Relaxed structures: R3m InSe(0001) on P-3m1 Mg3Sb2(10-11)

8 cells of InSe(0001) on 3 of Mg3Sb2(10-11), with [4-510] along [1-10-1]; the film is strained by +2.1% and −1.8% in the plane and −0.1% along its normal. The learned potential PET-MAD placed the film on the substrate, for up to three pairs of terminations. DFT then relaxed up to 6 Å on each side of the interface, with the rest of the substrate held and the rest of the film rigid, and the same atoms of each slab alone.

The interface (48 In, 63 Mg, 42 Sb and 48 Se atoms), relaxed in r2SCAN+rVV10:
201
Lattice="-6.8386 -8.2143 0 6.8386 -8.2143 0 0 0 60.48" pbc="T T F"
Mg -0.003 -14.894 6.551
Mg -2.283 -6.68 6.551
Mg 2.276 -6.68 6.551
Sb -2.283 -13.355 6.92
Sb 2.276 -13.355 6.92
Sb -0.003 -5.14 6.92
Mg -0.001 -11.308 7.606
Sb -2.283 -9.316 7.562
Sb 2.277 -9.316 7.562
Mg -2.28 -3.093 7.606
Mg 2.279 -3.094 7.606
Sb -0.003 -1.102 7.562
Mg -4.563 -7.839 8.401
Mg -0.004 -7.839 8.401
Mg 4.555 -7.84 8.401
Mg -2.277 -13.094 9.752
Mg 2.282 -13.094 9.752
Mg 0.002 -4.879 9.752
Sb -0.001 -11.548 10.478
Sb -2.281 -3.334 10.478
Sb 2.278 -3.334 10.478
Mg -2.276 -9.432 10.685
Mg 2.284 -9.432 10.685
Mg 0.004 -1.218 10.685
Sb -4.559 -7.42 11.184
Sb 0 -7.42 11.184
Sb 4.559 -7.42 11.184
Mg 0 -14.12 11.855
Mg -2.279 -5.906 11.855
Mg 2.279 -5.906 11.855
Mg 0 -11.174 13.241
Mg -2.279 -2.959 13.241
Mg 2.28 -2.959 13.241
Sb -2.279 -9.659 13.912
Sb 2.28 -9.659 13.912
Sb 0 -1.445 13.912
Mg -4.559 -7.591 14.279
Mg 0 -7.591 14.279
Mg 4.559 -7.591 14.279
Sb 0 -13.737 14.646
Sb -2.279 -5.523 14.646
Sb 2.28 -5.523 14.646
Mg -2.279 -12.223 15.317
Mg 2.28 -12.223 15.317
Mg 0 -4.008 15.317
Mg -2.279 -9.276 16.703
Mg 2.28 -9.276 16.703
Mg 0 -1.062 16.703
Sb -4.559 -7.762 17.374
Sb 0 -7.762 17.374
Sb 4.559 -7.762 17.374
Mg 0 -13.908 17.741
Mg -2.279 -5.693 17.741
Mg 2.28 -5.693 17.741
Sb -2.279 -11.839 18.108
Sb 2.28 -11.839 18.108
Sb 0 -3.625 18.108
Mg -4.559 -10.325 18.779
Mg 0 -10.325 18.779
Mg 4.559 -10.325 18.779
Mg -4.559 -7.378 20.166
Mg 0 -7.378 20.166
Mg 4.559 -7.378 20.166
Sb 0 -14.078 20.836
Sb -2.279 -5.864 20.836
Sb 2.28 -5.864 20.836
Mg -2.28 -12.01 21.204
Mg 2.279 -12.01 21.204
Mg 0 -3.795 21.204
Sb -4.559 -9.941 21.571
Sb 0 -9.941 21.571
Sb 4.559 -9.941 21.571
Mg -2.279 -8.427 22.241
Mg 2.28 -8.427 22.241
Mg 0 -0.213 22.241
Mg 0 -13.695 23.628
Mg -2.28 -5.48 23.628
Mg 2.28 -5.48 23.628
Sb -2.281 -12.183 24.299
Sb 2.28 -12.183 24.319
Sb 0.002 -3.969 24.301
Mg -4.559 -10.162 24.828
Mg 0 -10.188 24.869
Mg 4.561 -10.189 24.872
Sb -0.007 -16.251 25.007
Sb 2.279 -8.083 24.991
Sb -2.27 -8.037 25.007
Mg -4.558 -6.51 25.729
Mg 0.023 -6.519 25.703
Mg 4.536 -6.52 25.698
Mg -2.297 -11.798 27.106
Mg 2.28 -11.785 27.148
Mg 0.022 -3.587 27.11
Sb -4.557 -10.246 27.896
Mg -2.251 -8.293 27.887
Mg 2.281 -8.295 27.884
Mg -0.028 -0.086 27.884
Sb -0.022 -10.338 28.008
Sb 4.584 -10.343 28.005
Sb 0.094 -6.251 28.5
Sb 4.469 -6.252 28.493
Sb -4.558 -6.183 28.53
Mg -0.072 -12.974 29.138
Mg -2.206 -4.764 29.144
Mg 2.285 -4.575 29.16
Se 2.271 -11.506 31.746
Se 5.698 -9.457 31.711
Se -1.161 -9.425 31.715
Se 2.275 -7.422 31.726
Se -1.047 -13.509 31.833
Se -4.581 -7.453 31.805
Se 2.275 -3.376 31.778
Se -1.241 -5.3 31.858
In -2.216 -11.454 33.046
In 1.146 -9.457 33.019
In 4.596 -7.423 32.999
In 1.269 -13.564 33.097
In -5.713 -9.475 33.054
In -2.287 -7.451 33.077
In 1.153 -5.418 33.05
In -2.294 -3.203 33.089
In -2.254 -11.507 35.841
In -5.675 -9.472 35.842
In 1.161 -9.46 35.823
In -2.252 -7.406 35.85
In 4.588 -7.401 35.817
In 1.16 -5.358 35.844
In 1.177 -13.564 35.861
In -2.258 -3.285 35.859
Se -1.15 -13.565 37.1
Se 2.27 -11.512 37.1
Se -1.15 -9.458 37.1
Se 5.689 -9.458 37.1
Se -4.569 -7.405 37.1
Se 2.27 -7.405 37.1
Se -1.15 -5.351 37.1
Se 2.27 -3.298 37.1
Se -0.022 -15.615 40.204
Se -0.022 -11.508 40.204
Se -3.441 -9.454 40.204
Se 3.397 -9.454 40.204
Se -0.022 -7.401 40.204
Se -3.441 -5.347 40.204
Se 3.397 -5.347 40.204
Se -0.022 -3.294 40.204
In -1.127 -13.561 41.468
In 2.292 -11.508 41.468
In -1.127 -9.454 41.468
In 5.712 -9.454 41.468
In -4.546 -7.401 41.468
In 2.292 -7.401 41.468
In -1.127 -5.347 41.468
In 2.292 -3.293 41.468
In -1.117 -13.566 44.257
In 2.302 -11.512 44.257
In -1.117 -9.459 44.257
In 5.721 -9.459 44.257
In -4.537 -7.405 44.257
In 2.302 -7.405 44.257
In -1.117 -5.352 44.257
In 2.302 -3.298 44.257
Se -0.01 -15.619 45.523
Se -0.01 -11.512 45.523
Se -3.429 -9.458 45.523
Se 3.409 -9.458 45.523
Se -0.01 -7.405 45.523
Se -3.429 -5.351 45.523
Se 3.409 -5.351 45.523
Se -0.01 -3.298 45.523
Se 1.118 -13.561 48.628
Se -2.302 -11.508 48.628
Se -5.721 -9.454 48.628
Se 1.118 -9.454 48.628
Se -2.302 -7.401 48.628
Se 4.537 -7.401 48.628
Se 1.118 -5.347 48.628
Se -2.302 -3.294 48.628
In 0.013 -15.615 49.891
In 0.013 -11.508 49.891
In -3.406 -9.454 49.891
In 3.432 -9.454 49.891
In 0.013 -7.401 49.891
In -3.406 -5.347 49.891
In 3.432 -5.347 49.891
In 0.013 -3.293 49.891
In 0.017 -15.62 52.683
In 0.017 -11.513 52.683
In -3.402 -9.46 52.683
In 3.436 -9.46 52.683
In 0.017 -7.406 52.683
In -3.403 -5.353 52.683
In 3.436 -5.353 52.683
In 0.017 -3.299 52.683
Se 1.124 -13.566 53.952
Se -2.295 -11.512 53.952
Se -5.714 -9.458 53.952
Se 1.124 -9.458 53.952
Se -2.295 -7.405 53.952
Se 4.544 -7.405 53.952
Se 1.124 -5.351 53.952
Se -2.295 -3.298 53.952

The strained slab of R3m InSe(0001) alone (48 In and 48 Se atoms), relaxed in r2SCAN+rVV10:
96
Lattice="-6.8386 -8.2143 0 6.8386 -8.2143 0 0 0 35.84" pbc="T T F"
Se -1.144 -13.568 6.833
Se 2.275 -11.512 6.831
Se -1.144 -9.46 6.833
Se 5.694 -9.46 6.831
Se -4.564 -7.406 6.832
Se 2.275 -7.405 6.833
Se -1.144 -5.353 6.833
Se 2.274 -3.298 6.832
In 1.168 -13.566 8.101
In -2.252 -11.514 8.101
In -5.671 -9.459 8.101
In 1.168 -9.459 8.1
In -2.252 -7.406 8.101
In 4.587 -7.407 8.101
In 1.166 -5.352 8.101
In -2.252 -3.299 8.1
In 1.162 -13.562 10.895
In -2.258 -11.508 10.894
In -5.677 -9.453 10.894
In 1.162 -9.454 10.895
In -2.257 -7.4 10.894
In 4.581 -7.401 10.894
In 1.162 -5.347 10.893
In -2.258 -3.293 10.893
Se -1.153 -13.561 12.156
Se 2.267 -11.507 12.156
Se -1.153 -9.454 12.156
Se 5.686 -9.454 12.156
Se -4.572 -7.4 12.156
Se 2.267 -7.4 12.156
Se -1.153 -5.347 12.156
Se 2.267 -3.293 12.156
Se -0.025 -15.61 15.261
Se -0.025 -11.503 15.261
Se -3.445 -9.45 15.261
Se 3.394 -9.45 15.261
Se -0.025 -7.396 15.261
Se -3.445 -5.343 15.261
Se 3.394 -5.343 15.261
Se -0.025 -3.289 15.261
In -1.13 -13.557 16.524
In 2.289 -11.503 16.524
In -1.13 -9.45 16.524
In 5.708 -9.45 16.524
In -4.55 -7.396 16.524
In 2.289 -7.396 16.524
In -1.13 -5.342 16.524
In 2.289 -3.289 16.524
In -1.121 -13.561 19.314
In 2.299 -11.508 19.314
In -1.121 -9.454 19.314
In 5.718 -9.454 19.314
In -4.54 -7.401 19.314
In 2.299 -7.401 19.314
In -1.121 -5.347 19.314
In 2.299 -3.293 19.314
Se -0.013 -15.614 20.58
Se -0.013 -11.507 20.58
Se -3.432 -9.454 20.58
Se 3.406 -9.454 20.58
Se -0.013 -7.4 20.58
Se -3.432 -5.347 20.58
Se 3.406 -5.347 20.58
Se -0.013 -3.293 20.58
Se 1.115 -13.557 23.684
Se -2.305 -11.503 23.684
Se -5.724 -9.45 23.684
Se 1.115 -9.45 23.684
Se -2.305 -7.396 23.684
Se 4.534 -7.396 23.684
Se 1.115 -5.343 23.684
Se -2.305 -3.289 23.684
In 0.01 -15.61 24.948
In 0.01 -11.503 24.948
In -3.41 -9.45 24.948
In 3.429 -9.45 24.948
In 0.01 -7.396 24.948
In -3.41 -5.342 24.948
In 3.429 -5.343 24.948
In 0.01 -3.289 24.948
In 0.014 -15.616 27.739
In 0.014 -11.509 27.739
In -3.406 -9.455 27.739
In 3.433 -9.455 27.739
In 0.014 -7.401 27.739
In -3.406 -5.348 27.739
In 3.433 -5.348 27.739
In 0.014 -3.294 27.739
Se 1.121 -13.561 29.009
Se -2.298 -11.507 29.009
Se -5.717 -9.454 29.009
Se 1.121 -9.454 29.009
Se -2.298 -7.4 29.009
Se 4.54 -7.4 29.009
Se 1.121 -5.347 29.009
Se -2.298 -3.293 29.009
